Relaxed structures from a DFT study of these cases:
- Co on N's site in VN (P-6m2)
- interstitial Co in VN (P-6m2)
- dissolved Co in VN (P-6m2)
- Co on V's site in VN (P-6m2)
- Co migration by the interstitial mechanism in VN (P-6m2)
- Co migration by the vacancy mechanism in VN (P-6m2)
- a neutral N vacancy in VN (P-6m2)

They can include metastable forms and reference structures, such as a clean host or a free molecule. Learned potentials proposed many of the starting structures, and made any amorphous part.

The perfect supercell (64 N and 64 V atoms), relaxed in r2SCAN:
128
Lattice="0 0 10.5329 10.9101 0 0 -5.455 9.4484 0" pbc="T T T"
V 2.724 0 -0.001
V 5.451 0 -0.001
V 8.179 0 -0.001
V 10.906 0 -0.001
V 1.36 2.362 -0.001
V 4.088 2.362 -0.001
V 6.815 2.362 -0.001
V 9.542 2.362 -0.001
V -0.004 4.724 -0.001
V 2.724 4.724 -0.001
V 5.451 4.724 -0.001
V 8.179 4.724 -0.001
V -1.367 7.086 -0.001
V 1.36 7.086 -0.001
V 4.088 7.086 -0.001
V 6.815 7.086 -0.001
N -0.004 1.574 1.316
N 2.724 1.575 1.316
N 5.451 1.575 1.316
N 8.178 1.575 1.316
N -1.368 3.937 1.316
N 1.36 3.937 1.316
N 4.087 3.937 1.316
N 6.815 3.937 1.316
N -2.731 6.299 1.316
N -0.004 6.299 1.316
N 2.724 6.299 1.316
N 5.451 6.299 1.316
N -4.095 8.661 1.316
N -1.368 8.661 1.316
N 1.36 8.661 1.316
N 4.087 8.661 1.316
V 2.724 0 2.632
V 5.451 0 2.632
V 8.179 0 2.632
V 10.906 0 2.632
V 1.36 2.362 2.632
V 4.087 2.362 2.632
V 6.815 2.362 2.633
V 9.542 2.362 2.632
V -0.004 4.724 2.632
V 2.724 4.724 2.632
V 5.451 4.724 2.632
V 8.179 4.724 2.632
V -1.367 7.086 2.632
V 1.36 7.086 2.632
V 4.088 7.086 2.632
V 6.815 7.086 2.632
N -0.004 1.574 3.949
N 2.724 1.575 3.949
N 5.451 1.575 3.949
N 8.179 1.574 3.949
N -1.368 3.937 3.949
N 1.36 3.937 3.949
N 4.087 3.937 3.949
N 6.815 3.937 3.949
N -2.731 6.299 3.949
N -0.004 6.299 3.949
N 2.724 6.299 3.949
N 5.451 6.299 3.949
N -4.095 8.661 3.949
N -1.368 8.661 3.949
N 1.36 8.661 3.949
N 4.087 8.661 3.949
V 2.724 0 5.265
V 5.451 0 5.266
V 8.179 0 5.266
V 10.906 0 5.266
V 1.36 2.362 5.266
V 4.087 2.362 5.266
V 6.815 2.362 5.266
V 9.543 2.362 5.266
V -0.004 4.724 5.266
V 2.724 4.724 5.266
V 5.451 4.724 5.266
V 8.179 4.724 5.266
V -1.367 7.086 5.266
V 1.36 7.086 5.266
V 4.088 7.086 5.266
V 6.815 7.086 5.265
N -0.004 1.575 6.582
N 2.724 1.575 6.582
N 5.451 1.575 6.582
N 8.179 1.575 6.582
N -1.368 3.937 6.582
N 1.36 3.937 6.582
N 4.087 3.937 6.582
N 6.815 3.937 6.582
N -2.731 6.299 6.582
N -0.004 6.299 6.582
N 2.724 6.299 6.582
N 5.451 6.299 6.582
N -4.095 8.661 6.582
N -1.368 8.661 6.582
N 1.36 8.661 6.582
N 4.087 8.661 6.582
V 2.724 0 7.899
V 5.451 0 7.899
V 8.179 0 7.899
V 10.906 0 7.899
V 1.36 2.362 7.899
V 4.087 2.362 7.899
V 6.815 2.362 7.899
V 9.543 2.362 7.899
V -0.004 4.724 7.899
V 2.724 4.724 7.899
V 5.451 4.724 7.899
V 8.179 4.724 7.899
V -1.367 7.086 7.899
V 1.36 7.086 7.899
V 4.088 7.086 7.899
V 6.815 7.086 7.899
N -0.004 1.575 9.216
N 2.724 1.575 9.216
N 5.451 1.575 9.216
N 8.178 1.575 9.216
N -1.368 3.937 9.216
N 1.36 3.937 9.216
N 4.087 3.937 9.216
N 6.815 3.937 9.216
N -2.731 6.299 9.216
N -0.004 6.299 9.216
N 2.724 6.299 9.216
N 5.451 6.299 9.216
N -4.095 8.661 9.215
N -1.368 8.661 9.215
N 1.36 8.661 9.216
N 4.087 8.661 9.216
